Relaxed point defects in AgZn6AlTe2S6 (Pmn21)

Each is one defect in a periodic cell, named by the atoms that it adds and removes. Nearby atoms may have rearranged, and its site needn't be the most stable one. Unless it was free, the lattice is the bulk crystal's, which may come from another functional.

One Al vacancy (Ag4Al3S24Te8Zn24, charge -3), loosely relaxed in r2SCAN:
63
Lattice="-7.9781 0 6.4513 -7.9781 0 -6.4513 0 -13.7703 0" pbc="T T T"
Ag -7.981 -12.822 -6.371
Te -7.98 -8.045 -5.864
S -7.98 -1.471 -5.771
Zn -9.793 -4.399 -3.479
Zn -6.165 -4.4 -3.476
Zn -9.977 -11.381 -3.423
Zn -5.983 -11.376 -3.426
Zn -7.978 -7.987 -3.236
Ag -11.839 -1.16 -3.183
Ag -4.133 -1.152 -3.187
Te -7.977 -12.831 -2.896
S -9.99 -9.14 -2.642
S -5.966 -9.138 -2.642
Te -11.957 -5.709 -2.64
S -7.979 -5.731 -2.641
Te -3.998 -5.709 -2.636
S -9.75 -2.357 -2.596
S -6.211 -2.358 -2.593
S -11.959 -12.35 -2.531
S -4.002 -12.347 -2.531
Zn -9.851 -2.435 -0.366
Zn -6.106 -2.432 -0.364
Al -11.981 -12.394 -0.259
Al -3.976 -12.394 -0.259
Zn -13.79 -9.213 -0.298
Zn -10.141 -9.217 -0.304
Zn -5.816 -9.217 -0.303
Zn -2.168 -9.215 -0.295
Zn -7.98 -5.585 -0.312
Zn -14.193 -2.372 -0.317
Zn -1.763 -2.373 -0.324
Ag -7.984 -12.699 -0.205
Zn -11.982 -5.727 -0.023
Zn -3.981 -5.726 -0.018
Te -11.984 -1.114 0.499
Te -3.971 -1.115 0.499
S -13.792 -11.352 0.587
S -10.132 -11.377 0.581
S -5.827 -11.378 0.576
S -2.166 -11.353 0.591
Te -7.979 -8.064 0.596
S -11.962 -8.031 0.594
S -3.994 -8.031 0.595
S -13.964 -4.603 0.594
S -9.95 -4.636 0.587
S -6.011 -4.634 0.591
S -1.994 -4.604 0.592
S -7.979 -1.409 0.687
Zn -10.121 -11.359 2.942
Zn -5.834 -11.356 2.937
Zn -9.805 -4.558 2.919
Zn -6.152 -4.558 2.922
Al -7.982 -1.411 2.928
Zn -11.975 -8.16 2.955
Zn -3.981 -8.16 2.955
Zn -7.979 -8.022 3.214
Te -7.975 -12.651 3.717
S -9.995 -9.156 3.802
S -5.962 -9.155 3.8
S -7.979 -5.746 3.839
S -9.828 -2.394 3.76
S -6.137 -2.394 3.765
Zn -7.979 -5.539 6.215

One Al vacancy (Ag4Al3S24Te8Zn24, charge -2, atomic moments summing to 0.7 μB), relaxed in r2SCAN:
63
Lattice="-7.9781 0 6.4513 -7.9781 0 -6.4513 0 -13.7703 0" pbc="T T T"
Ag -7.983 -12.831 -6.317
Te -7.979 -8.066 -5.866
S -7.983 -1.468 -5.746
Zn -9.784 -4.408 -3.498
Zn -6.175 -4.41 -3.496
Zn -9.989 -11.345 -3.433
Zn -5.972 -11.347 -3.438
Zn -7.978 -7.986 -3.24
Ag -11.831 -1.141 -3.124
Ag -4.141 -1.138 -3.128
Te -7.98 -12.803 -2.877
S -9.993 -9.127 -2.64
S -5.964 -9.128 -2.641
Te -11.951 -5.689 -2.646
S -7.98 -5.722 -2.647
Te -4.009 -5.691 -2.644
S -9.703 -2.338 -2.612
S -6.261 -2.342 -2.612
S -11.955 -12.348 -2.534
S -4.005 -12.349 -2.535
Zn -9.835 -2.457 -0.363
Zn -6.112 -2.456 -0.366
Al -11.985 -12.392 -0.259
Al -3.973 -12.391 -0.259
Zn -13.79 -9.216 -0.304
Zn -10.144 -9.221 -0.302
Zn -5.814 -9.222 -0.304
Zn -2.168 -9.217 -0.302
Zn -7.979 -5.602 -0.313
Zn -14.211 -2.38 -0.324
Zn -1.754 -2.374 -0.332
Ag -7.979 -12.683 -0.146
Zn -11.985 -5.732 -0.027
Zn -3.974 -5.732 -0.024
Te -11.987 -1.137 0.493
Te -3.969 -1.131 0.497
S -13.797 -11.361 0.591
S -10.133 -11.392 0.582
S -5.825 -11.39 0.582
S -2.163 -11.361 0.595
Te -7.979 -8.076 0.589
S -11.963 -8.034 0.589
S -3.994 -8.034 0.589
S -13.975 -4.602 0.578
S -9.948 -4.641 0.581
S -6.01 -4.639 0.581
S -1.984 -4.597 0.577
S -7.976 -1.406 0.67
Zn -10.11 -11.355 2.949
Zn -5.848 -11.353 2.95
Zn -11.973 -8.151 2.949
Zn -3.982 -8.148 2.949
Zn -9.804 -4.564 2.917
Zn -6.154 -4.562 2.916
Al -7.979 -1.407 2.918
Zn -7.979 -8.024 3.207
Te -7.979 -12.669 3.747
S -9.998 -9.154 3.797
S -5.958 -9.151 3.795
S -7.978 -5.746 3.828
S -9.825 -2.389 3.753
S -6.136 -2.39 3.761
Zn -7.98 -5.572 6.201

One interstitial S atom (Ag4Al4S25Te8Zn24, charge -2), loosely relaxed in r2SCAN:
65
Lattice="-7.9781 0 6.4513 -7.9781 0 -6.4513 0 -13.7703 0" pbc="T T T"
Te -7.955 -8.004 -5.836
S -8.019 -1.474 -5.789
Zn -5.631 -11.333 -3.777
Zn -6.112 -4.624 -3.519
Zn -9.806 -4.549 -3.538
Al -7.907 -1.445 -3.516
Zn -7.955 -7.989 -3.245
Ag -3.999 -1.042 -3.225
Te -7.7 -12.733 -2.962
Zn -10.038 -11.37 -3.002
Ag -11.982 -1.093 -3.046
S -10.026 -8.974 -2.766
Te -3.99 -5.872 -2.706
Te -11.993 -5.636 -2.671
S -12.118 -12.39 -2.562
S -6.025 -9.194 -2.64
S -7.987 -5.712 -2.627
S -6.097 -2.474 -2.629
S -9.754 -2.393 -2.62
S -4.022 -12.555 -2.102
S -9.753 -11.454 -0.558
Zn -10.16 -9.183 -0.401
Zn -13.826 -9.193 -0.346
Zn -5.87 -9.226 -0.321
Zn -8.024 -5.616 -0.276
Zn -6.106 -2.482 -0.276
Zn -1.897 -2.488 -0.292
Zn -14.064 -2.367 -0.256
Zn -9.895 -2.391 -0.254
Ag -7.665 -12.884 -0.178
Al -11.933 -12.071 -0.211
Zn -2.167 -9.218 -0.099
Zn -3.999 -5.778 -0.101
Zn -12.015 -5.71 -0.059
Ag -0.32 -12.759 -0.042
Al -3.981 -12.434 0.079
S -14.123 -11.395 0.213
S -11.989 -7.955 0.49
Te -11.965 -0.962 0.476
Te -8.034 -8.064 0.622
S -4.059 -8.018 0.575
S -6.02 -4.669 0.552
S -1.99 -4.661 0.565
S -13.998 -4.571 0.572
S -9.991 -4.592 0.566
S -5.857 -11.341 0.686
S -7.974 -1.475 0.695
Te -3.995 -1.248 0.657
S -2.199 -11.344 0.872
S -11.543 -10.874 1.762
Zn -11.914 -8.528 2.817
Zn -4.035 -8.097 2.892
Zn -9.861 -4.611 2.92
Zn -6.187 -4.558 2.889
Zn -5.904 -11.269 2.999
Al -8.025 -1.431 2.964
Zn -8.028 -8.029 3.246
Zn -10.186 -11.434 3.442
Te -8.018 -12.706 3.639
S -5.982 -9.069 3.766
S -7.993 -5.726 3.804
S -9.856 -2.444 3.805
S -6.202 -2.422 3.832
S -9.928 -9.134 4.044
Zn -7.977 -5.594 6.151

One interstitial S atom (Ag4Al4S25Te8Zn24, charge -1, atomic moments summing to 0.7 μB), loosely relaxed in r2SCAN:
65
Lattice="-7.9781 0 6.4513 -7.9781 0 -6.4513 0 -13.7703 0" pbc="T T T"
Te -7.974 -8.042 -5.821
S -8.023 -1.451 -5.754
Zn -5.556 -11.232 -3.769
Zn -9.804 -4.556 -3.533
Zn -6.174 -4.604 -3.516
Al -7.979 -1.405 -3.479
Zn -10.122 -11.334 -3.308
Zn -7.993 -8.035 -3.229
Ag -4.021 -1.085 -3.217
Ag -11.994 -1.08 -3.128
Te -7.815 -12.642 -2.961
S -5.973 -9.167 -2.657
S -10.05 -9.065 -2.673
Te -11.99 -5.643 -2.652
S -12.072 -12.365 -2.561
S -8.008 -5.749 -2.608
Te -4.016 -5.746 -2.647
S -9.808 -2.396 -2.613
S -6.157 -2.44 -2.625
S -4.063 -12.471 -2.303
S -9.636 -11.665 -0.422
Zn -10.184 -9.315 -0.269
Zn -13.818 -9.218 -0.295
Zn -5.866 -9.218 -0.325
Zn -8.04 -5.652 -0.26
Zn -6.109 -2.502 -0.275
Zn -1.881 -2.489 -0.27
Zn -9.889 -2.428 -0.253
Ag -7.551 -13.005 -0.217
Al -11.882 -12.221 -0.232
Zn -14.097 -2.386 -0.246
Al -4.025 -12.408 -0.08
Zn -2.2 -9.164 -0.14
Zn -12.028 -5.695 -0.05
Ag -0.212 -12.753 -0.008
Zn -4.031 -5.769 -0.044
S -14.031 -11.442 0.356
S -12.024 -7.922 0.533
Te -11.973 -1.034 0.491
Te -8.045 -8.111 0.62
S -4.076 -8.017 0.615
S -6.048 -4.671 0.584
S -2.005 -4.662 0.578
S -14.017 -4.574 0.589
S -9.993 -4.613 0.584
Te -4.002 -1.192 0.569
S -2.215 -11.351 0.718
S -5.854 -11.345 0.653
S -7.974 -1.516 0.715
S -11.259 -10.82 1.533
Zn -11.95 -8.248 2.876
Zn -4.031 -8.109 2.948
Zn -9.844 -4.595 2.93
Zn -6.19 -4.559 2.928
Zn -5.887 -11.272 2.98
Al -8.017 -1.433 2.98
Zn -8.027 -8.03 3.248
Zn -10.118 -11.368 3.391
Te -7.986 -12.698 3.673
S -5.993 -9.097 3.81
S -8.002 -5.734 3.83
S -9.851 -2.429 3.826
S -6.186 -2.408 3.845
S -9.997 -9.08 4.003
Zn -7.987 -5.603 6.18

One interstitial Te atom (Ag4Al4S24Te9Zn24, charge -2), relaxed in r2SCAN:
65
Lattice="-7.9781 0 6.4513 -7.9781 0 -6.4513 0 -13.7703 0" pbc="T T T"
Te -7.966 -8.184 -5.874
S -7.722 -0.756 -5.907
S -8.36 -3.366 -4.805
Zn -9.806 -4.592 -3.628
Al -7.99 -1.536 -3.623
Zn -10.038 -11.429 -3.463
Zn -5.849 -11.436 -3.491
Zn -6.31 -4.539 -3.441
Zn -7.929 -8.106 -3.257
Ag -11.838 -1.139 -3.198
Ag -3.899 -1.248 -3.036
Te -4.082 -5.811 -2.753
Te -7.94 -12.756 -2.733
S -5.923 -9.253 -2.671
S -9.965 -9.232 -2.682
Te -11.874 -5.798 -2.721
S -11.932 -12.42 -2.504
S -3.951 -12.434 -2.522
S -8 -5.905 -2.536
S -6.116 -2.392 -2.511
S -9.816 -2.314 -2.346
Zn -10.081 -9.317 -0.355
Al -3.932 -12.502 -0.254
Zn -5.823 -9.397 -0.341
Zn -2.171 -9.288 -0.311
Zn -13.722 -9.177 -0.342
Zn -14.107 -2.2 -0.299
Al -11.89 -12.431 -0.234
Zn -4.211 -6.022 -0.188
Zn -7.945 -5.68 -0.237
Zn -6.044 -2.512 -0.207
Zn -11.652 -5.87 -0.12
Zn -9.799 -2.408 -0.111
Zn -1.538 -2.403 -0.093
Ag -7.94 -12.809 -0.014
S -2.322 -4.997 0.336
Te -13.856 -4.717 0.447
S -4.052 -8.23 0.549
S -11.844 -8.119 0.528
Te -3.85 -1.217 0.51
S -5.778 -11.531 0.589
S -10.048 -11.443 0.58
S -2.177 -11.415 0.63
S -13.628 -11.296 0.622
Te -7.935 -8.185 0.572
S -6.016 -4.714 0.617
S -9.83 -4.651 0.653
Te -11.91 -1.084 0.664
S -7.878 -1.46 0.786
Zn -10.111 -11.382 2.929
Zn -5.779 -11.4 2.937
Zn -11.958 -8.245 2.872
Zn -3.946 -8.241 2.883
Zn -9.814 -4.672 3.006
Zn -6.119 -4.636 2.975
Al -7.916 -1.464 3.031
Zn -7.96 -8.127 3.163
Te -7.951 -12.668 3.617
S -9.989 -9.215 3.795
S -5.92 -9.212 3.777
S -7.962 -5.867 3.753
S -6.052 -2.421 3.791
S -9.679 -2.508 3.952
Zn -8.245 -5.732 6.098
Ag -7.88 -12.161 6.288

One interstitial Te atom (Ag4Al4S24Te9Zn24, charge -1, atomic moments summing to 0.7 μB), loosely relaxed in r2SCAN:
65
Lattice="-7.9781 0 6.4513 -7.9781 0 -6.4513 0 -13.7703 0" pbc="T T T"
S -7.567 -0.729 -5.955
Te -7.944 -8.249 -5.867
S -8.606 -3.135 -5.075
Zn -9.775 -4.62 -3.608
Al -8.038 -1.568 -3.578
Zn -10.079 -11.415 -3.481
Zn -5.862 -11.429 -3.495
Zn -6.201 -4.612 -3.368
Zn -7.96 -8.094 -3.258
Ag -11.78 -1.177 -3.214
Ag -3.973 -1.198 -3.095
Te -7.979 -12.782 -2.779
S -9.969 -9.234 -2.656
S -5.951 -9.243 -2.666
Te -11.895 -5.806 -2.666
S -8.003 -5.854 -2.564
Te -4.017 -5.811 -2.613
S -6.151 -2.432 -2.564
S -11.94 -12.451 -2.519
S -3.973 -12.422 -2.525
S -9.809 -2.465 -2.359
Zn -13.999 -2.216 -0.382
Al -3.99 -12.469 -0.257
Al -11.864 -12.439 -0.25
Zn -5.854 -9.394 -0.343
Zn -10.092 -9.281 -0.327
Zn -2.173 -9.283 -0.305
Zn -13.699 -9.221 -0.32
Zn -1.492 -1.906 -0.324
Zn -7.97 -5.672 -0.24
Zn -6.047 -2.541 -0.242
Zn -11.707 -5.882 -0.075
Zn -9.765 -2.494 -0.102
Ag -7.972 -12.794 -0.044
Zn -4.2 -6.042 -0.034
S -2.202 -5.204 0.542
Te -13.881 -4.683 0.511
Te -3.876 -1.192 0.481
S -5.833 -11.516 0.591
S -10.046 -11.42 0.578
S -2.204 -11.425 0.619
S -13.619 -11.343 0.62
S -4.064 -8.27 0.586
Te -7.944 -8.162 0.576
S -11.869 -8.116 0.591
S -6.021 -4.719 0.622
Te -11.84 -1.111 0.609
S -9.856 -4.689 0.701
S -7.864 -1.46 0.731
Zn -10.126 -11.376 2.925
Zn -5.787 -11.397 2.942
Zn -11.956 -8.236 2.934
Zn -3.947 -8.242 2.919
Zn -9.795 -4.68 3.048
Zn -6.109 -4.675 2.979
Al -7.888 -1.461 2.974
Zn -7.947 -8.136 3.179
Te -7.961 -12.681 3.618
S -6.033 -2.445 3.74
S -9.979 -9.216 3.807
S -5.916 -9.225 3.801
S -7.952 -5.872 3.792
S -9.698 -2.455 3.869
Zn -8.153 -5.801 6.123
Ag -7.898 -12.109 6.278

One interstitial Ag atom (Ag5Al4S24Te8Zn24, charge +1), loosely relaxed in r2SCAN:
65
Lattice="-7.9781 0 6.4513 -7.9781 0 -6.4513 0 -13.7703 0" pbc="T T T"
Te -7.96 -8.077 -5.833
S -8.017 -1.41 -5.731
Zn -10.028 -11.275 -3.509
Zn -5.818 -11.312 -3.461
Zn -9.801 -4.567 -3.533
Zn -6.179 -4.591 -3.472
Al -7.997 -1.398 -3.453
Zn -7.969 -8.023 -3.231
Ag -4.039 -1.103 -3.142
Te -7.951 -12.648 -2.731
S -9.986 -9.129 -2.617
S -5.945 -9.137 -2.626
Te -11.952 -5.703 -2.611
S -8.004 -5.75 -2.608
Te -3.997 -5.697 -2.61
S -9.829 -2.405 -2.619
S -6.178 -2.414 -2.607
S -3.974 -12.381 -2.508
S -11.887 -12.308 -2.484
Ag -13.884 -0.098 -1.34
Zn -13.762 -9.161 -0.278
Zn -10.107 -9.151 -0.276
Zn -5.783 -9.173 -0.29
Zn -2.162 -9.157 -0.264
Zn -7.977 -5.6 -0.266
Zn -9.839 -2.475 -0.282
Zn -1.884 -2.458 -0.267
Zn -6.153 -2.446 -0.252
Al -3.978 -12.371 -0.234
Al -11.876 -12.288 -0.18
Zn -14.177 -2.57 -0.193
Ag -7.934 -12.678 0.021
Ag -0.057 -12.643 0.005
Zn -11.958 -5.748 -0.009
Zn -3.988 -5.735 -0.011
Te -11.949 -1.113 0.544
Te -4.012 -1.123 0.485
S -13.755 -11.329 0.627
S -5.793 -11.344 0.603
S -2.15 -11.347 0.599
Te -7.942 -8.053 0.613
S -11.939 -8.013 0.617
S -3.98 -8.005 0.626
S -13.995 -4.683 0.634
S -9.954 -4.627 0.596
S -6.008 -4.618 0.589
S -1.969 -4.625 0.585
S -10.052 -11.321 0.655
S -8.012 -1.399 0.687
Zn -5.774 -11.27 2.94
Zn -6.158 -4.679 2.911
Zn -9.816 -4.573 2.933
Al -8.026 -1.439 2.946
Zn -10.188 -11.242 2.993
Zn -3.982 -8.159 2.966
Zn -11.968 -8.138 2.96
Zn -7.978 -8.029 3.215
Ag -3.979 -1.096 3.215
Te -7.992 -12.627 3.633
S -5.955 -9.137 3.834
S -8.002 -5.755 3.837
S -6.211 -2.485 3.826
S -9.849 -2.4 3.825
S -9.998 -9.113 3.85
Zn -7.992 -5.636 6.183

One interstitial Zn atom (Ag4Al4S24Te8Zn25, charge +2), relaxed in r2SCAN:
65
Lattice="-7.9781 0 6.4513 -7.9781 0 -6.4513 0 -13.7703 0" pbc="T T T"
Te -8.046 -8.098 -5.886
S -8.025 -1.406 -5.769
Zn -6.025 -11.24 -3.613
Zn -6.166 -4.663 -3.571
Zn -10.201 -11.327 -3.536
Zn -9.826 -4.601 -3.528
Al -8.138 -1.39 -3.503
Zn -4.854 -0.81 -3.408
Zn -8.037 -8.035 -3.278
Te -8.07 -12.66 -2.77
S -10.052 -9.166 -2.681
S -6.009 -9.144 -2.672
S -12.037 -12.402 -2.559
S -4.188 -12.427 -2.579
Te -11.978 -5.741 -2.648
S -7.996 -5.748 -2.647
Te -4.004 -5.714 -2.634
S -9.879 -2.427 -2.565
S -6.255 -2.387 -2.635
Zn -10.202 -9.168 -0.351
Al -12.043 -12.309 -0.3
Zn -13.845 -9.169 -0.346
Zn -5.863 -9.209 -0.334
Zn -2.252 -9.216 -0.307
Zn -8.008 -5.649 -0.299
Zn -14.195 -2.516 -0.263
Zn -1.869 -2.498 -0.282
Al -4.083 -12.426 -0.239
Zn -9.779 -2.511 -0.217
Zn -6.116 -2.477 -0.21
Ag -8.042 -12.705 -0.021
Ag -0.109 -12.69 0.012
Zn -12.014 -5.777 -0.047
Zn -4.02 -5.757 -0.023
Te -3.987 -1.156 0.445
S -13.891 -11.363 0.525
S -10.19 -11.363 0.541
Te -12.022 -1.075 0.533
S -5.899 -11.391 0.552
S -2.255 -11.4 0.554
Te -8.032 -8.097 0.57
S -12.023 -8.038 0.569
S -4.056 -8.039 0.565
S -14.029 -4.661 0.566
S -9.983 -4.663 0.568
S -6.047 -4.648 0.571
S -2 -4.642 0.584
S -7.958 -1.406 0.71
Zn -10.121 -11.259 2.863
Zn -5.839 -11.277 2.879
Zn -12.023 -8.166 2.906
Zn -4.038 -8.178 2.907
Zn -9.806 -4.662 2.885
Zn -6.158 -4.628 2.918
Ag -10.321 -0.228 2.871
Al -7.832 -1.486 2.989
Zn -8.027 -8.048 3.178
Ag -3.976 -1.082 3.202
Te -7.952 -12.686 3.712
S -10.071 -9.176 3.797
S -6.008 -9.154 3.774
S -7.991 -5.78 3.802
S -9.696 -2.485 3.817
S -6.034 -2.454 3.863
Zn -8.035 -5.651 6.146

One interstitial Zn atom (Ag4Al4S24Te8Zn25, charge +1, atomic moments summing to 0.6 μB), loosely relaxed in r2SCAN:
65
Lattice="-7.9781 0 6.4513 -7.9781 0 -6.4513 0 -13.7703 0" pbc="T T T"
Te -7.994 -8.098 -5.873
S -8.026 -1.42 -5.75
Zn -5.626 -0.383 -3.925
Zn -6.194 -4.617 -3.564
Zn -10.19 -11.283 -3.512
Zn -5.934 -11.312 -3.544
Zn -9.814 -4.63 -3.537
Al -8.128 -1.443 -3.472
Zn -8.014 -8.037 -3.268
Te -8.082 -12.66 -2.725
S -5.996 -9.161 -2.659
S -10.034 -9.135 -2.654
Te -11.987 -5.734 -2.652
S -6.248 -2.431 -2.654
S -12.004 -12.381 -2.55
S -7.993 -5.769 -2.632
Te -4.028 -5.708 -2.643
S -9.92 -2.461 -2.627
S -4.004 -12.267 -2.516
Al -11.983 -12.342 -0.288
Zn -13.799 -9.192 -0.319
Zn -10.163 -9.186 -0.317
Zn -5.813 -9.216 -0.315
Zn -2.181 -9.207 -0.313
Zn -7.973 -5.657 -0.285
Zn -14.175 -2.505 -0.276
Zn -9.753 -2.534 -0.288
Zn -6.117 -2.464 -0.283
Zn -1.875 -2.502 -0.271
Al -3.995 -12.378 -0.226
Zn -11.992 -5.775 -0.051
Ag -7.988 -12.691 0.027
Ag -0.035 -12.7 -0.011
Zn -4.01 -5.767 -0.034
Te -11.946 -1.147 0.415
Te -3.991 -1.138 0.412
S -13.828 -11.375 0.561
S -10.152 -11.363 0.575
S -5.834 -11.384 0.588
S -2.165 -11.373 0.595
Te -7.984 -8.105 0.583
S -11.985 -8.039 0.589
S -4.002 -8.042 0.578
S -14.01 -4.657 0.563
S -9.959 -4.675 0.565
S -1.987 -4.661 0.576
S -6.02 -4.635 0.565
S -7.962 -1.419 0.691
Zn -10.092 -11.262 2.915
Zn -5.872 -11.329 2.941
Zn -12.004 -8.171 2.932
Zn -4.033 -8.177 2.919
Zn -9.81 -4.683 2.891
Zn -6.154 -4.591 2.908
Al -7.896 -1.439 2.966
Ag -11.067 -0.668 3.061
Zn -7.979 -8.03 3.193
Ag -4.008 -1.064 3.169
Te -7.997 -12.676 3.686
S -5.984 -9.168 3.796
S -10.009 -9.123 3.797
S -7.968 -5.764 3.812
S -9.676 -2.525 3.83
S -6.08 -2.425 3.83
Zn -8.007 -5.651 6.155

One interstitial Al atom (Ag4Al5S24Te8Zn24, charge +3), loosely relaxed in r2SCAN:
65
Lattice="-7.9781 0 6.4513 -7.9781 0 -6.4513 0 -13.7703 0" pbc="T T T"
Te -7.983 -8.089 -5.833
S -7.864 -1.339 -5.627
Al -6.188 -13.636 -4.903
Zn -10.08 -11.267 -3.543
Zn -9.841 -4.628 -3.518
Zn -6.169 -4.631 -3.503
Ag -4.191 -1.034 -3.354
Zn -5.637 -11.135 -3.326
Al -8.073 -1.541 -3.308
Zn -7.985 -7.998 -3.235
Te -7.844 -12.697 -2.826
S -11.887 -12.376 -2.574
S -9.961 -9.153 -2.636
S -5.932 -9.041 -2.606
Te -11.996 -5.725 -2.621
S -8.005 -5.736 -2.615
Te -3.995 -5.688 -2.602
S -6.179 -2.453 -2.562
S -9.942 -2.445 -2.56
S -3.894 -12.393 -2.527
Zn -13.795 -8.939 -0.397
Zn -14.192 -2.64 -0.368
Zn -2.041 -2.501 -0.412
Al -11.858 -12.321 -0.336
Zn -10.096 -9.185 -0.308
Zn -2.167 -9.153 -0.336
Zn -5.764 -9.141 -0.261
Zn -7.967 -5.656 -0.267
Zn -9.659 -2.637 -0.265
Al -3.978 -12.372 -0.24
Zn -6.102 -2.456 -0.182
Ag -0.193 -12.626 -0.149
Ag -7.911 -12.653 -0.001
Zn -11.964 -5.779 -0.023
Zn -3.988 -5.73 -0.003
Te -12.038 -1.117 0.376
Te -3.978 -1.095 0.529
S -10.063 -11.379 0.562
S -5.798 -11.342 0.564
S -2.173 -11.319 0.59
S -11.937 -8.067 0.604
Te -7.954 -8.085 0.61
S -3.945 -7.997 0.611
S -13.99 -4.682 0.613
S -9.953 -4.695 0.628
S -6.017 -4.634 0.592
S -1.941 -4.572 0.584
S -13.763 -11.525 0.695
S -8.003 -1.368 0.668
Zn -10.027 -11.304 2.931
Zn -5.765 -11.317 2.914
Zn -3.953 -8.17 2.94
Zn -6.186 -4.632 2.917
Al -8.041 -1.396 2.945
Zn -11.922 -8.111 2.951
Zn -9.819 -4.586 2.961
Zn -7.98 -8.022 3.205
Ag -4.106 -1.104 3.284
Te -7.901 -12.654 3.638
S -9.943 -2.336 3.73
S -9.988 -9.151 3.793
S -5.937 -9.162 3.783
S -8.002 -5.752 3.844
S -6.236 -2.44 3.797
Zn -7.99 -5.643 6.179

One interstitial Al atom (Ag4Al5S24Te8Zn24, charge +2, atomic moments summing to 0.6 μB), relaxed in r2SCAN:
65
Lattice="-7.9781 0 6.4513 -7.9781 0 -6.4513 0 -13.7703 0" pbc="T T T"
Te -7.977 -8.09 -5.835
S -7.928 -1.377 -5.701
Al -6.1 -13.659 -4.837
Zn -10.148 -11.265 -3.535
Zn -9.807 -4.621 -3.533
Zn -6.162 -4.625 -3.511
Al -8.032 -1.473 -3.37
Zn -5.778 -11.196 -3.318
Zn -7.986 -8.013 -3.234
Te -7.989 -12.634 -2.765
S -11.955 -12.369 -2.575
S -9.99 -9.136 -2.64
S -5.94 -9.063 -2.608
S -7.99 -5.751 -2.618
Te -11.977 -5.708 -2.623
Te -3.982 -5.686 -2.613
S -6.172 -2.451 -2.586
S -9.88 -2.44 -2.62
S -3.952 -12.377 -2.523
Al -11.864 -12.333 -0.336
Zn -10.122 -9.174 -0.307
Zn -2.166 -9.163 -0.318
Zn -13.796 -9.089 -0.335
Zn -5.775 -9.148 -0.263
Zn -7.964 -5.647 -0.271
Zn -14.144 -2.58 -0.344
Zn -9.678 -2.587 -0.308
Zn -1.918 -2.471 -0.34
Al -3.984 -12.38 -0.24
Zn -6.093 -2.455 -0.215
Ag -0.128 -12.651 -0.102
Ag -7.945 -12.662 0.027
Zn -11.965 -5.763 -0.022
Zn -3.987 -5.731 -0.006
Te -11.939 -1.144 0.322
Te -3.965 -1.11 0.5
S -10.091 -11.355 0.585
S -5.807 -11.347 0.565
S -2.17 -11.334 0.586
S -11.959 -8.051 0.602
Te -7.965 -8.081 0.614
S -3.955 -8.002 0.617
S -13.988 -4.663 0.603
S -9.942 -4.669 0.603
S -6.012 -4.633 0.59
S -1.947 -4.605 0.579
S -13.757 -11.478 0.658
S -7.98 -1.383 0.672
Zn -10.089 -11.301 2.95
Zn -5.822 -11.304 2.913
Zn -11.936 -8.12 2.95
Zn -9.8 -4.57 2.941
Zn -6.171 -4.623 2.92
Al -8.017 -1.404 2.947
Zn -3.989 -8.16 2.955
Ag -12.069 -1.076 3.106
Zn -7.98 -8.027 3.213
Ag -4.065 -1.103 3.251
Te -7.95 -12.651 3.647
S -5.956 -9.161 3.812
S -9.996 -9.143 3.804
S -7.993 -5.753 3.835
S -9.882 -2.361 3.774
S -6.204 -2.433 3.798
Zn -7.982 -5.638 6.174

S in place of one Ag atom (Ag3Al4S25Te8Zn24, charge +1), loosely relaxed in r2SCAN:
64
Lattice="-7.9781 0 6.4513 -7.9781 0 -6.4513 0 -13.7703 0" pbc="T T T"
Te -8.027 -8.085 -5.862
S -8.034 -1.546 -5.77
Zn -10.127 -11.294 -3.64
Zn -9.805 -4.56 -3.53
Zn -6.181 -4.562 -3.514
Al -7.996 -1.435 -3.511
Zn -5.924 -11.339 -3.447
Zn -7.994 -8.028 -3.245
Ag -11.937 -1.124 -3.241
Ag -4.032 -1.114 -3.209
Te -8.03 -12.669 -2.836
S -10.007 -9.169 -2.652
S -5.969 -9.156 -2.662
S -11.911 -12.388 -2.566
S -7.994 -5.752 -2.634
Te -11.968 -5.693 -2.619
Te -4.004 -5.673 -2.641
S -9.804 -2.405 -2.597
S -6.178 -2.4 -2.602
S -4.045 -12.381 -2.545
Zn -13.818 -9.01 -0.386
Al -11.826 -12.445 -0.308
Zn -10.142 -9.216 -0.309
Zn -5.831 -9.206 -0.299
Zn -2.244 -9.194 -0.3
Zn -7.993 -5.6 -0.294
Zn -14.111 -2.499 -0.251
Zn -1.935 -2.498 -0.28
S -15.096 -12.808 -0.22
Al -4.039 -12.352 -0.248
Zn -9.8 -2.436 -0.231
Zn -6.16 -2.423 -0.232
Ag -7.992 -12.681 -0.072
Zn -11.968 -5.735 -0.011
Zn -4.038 -5.739 -0.04
S -13.692 -11.31 0.448
S -2.208 -11.353 0.502
Te -11.964 -1.147 0.491
Te -4.02 -1.104 0.465
S -5.893 -11.377 0.613
Te -7.999 -8.061 0.564
S -11.962 -8.038 0.588
S -4.036 -8.006 0.591
S -13.992 -4.662 0.6
S -2.016 -4.655 0.585
S -9.948 -4.619 0.587
S -6.041 -4.61 0.586
S -10.101 -11.376 0.689
S -7.987 -1.33 0.785
Zn -5.733 -11.267 2.943
Zn -12.003 -8.113 2.939
Zn -3.967 -8.13 2.931
Zn -9.804 -4.561 2.919
Zn -6.162 -4.598 2.922
Zn -10.235 -11.225 3.043
Al -7.942 -1.472 3.046
Zn -8.006 -7.981 3.163
S -10.023 -9.081 3.812
S -5.97 -9.105 3.764
S -7.994 -5.731 3.833
S -9.821 -2.39 3.825
Te -7.894 -12.59 3.873
S -6.106 -2.431 3.85
Zn -8.004 -5.609 6.185
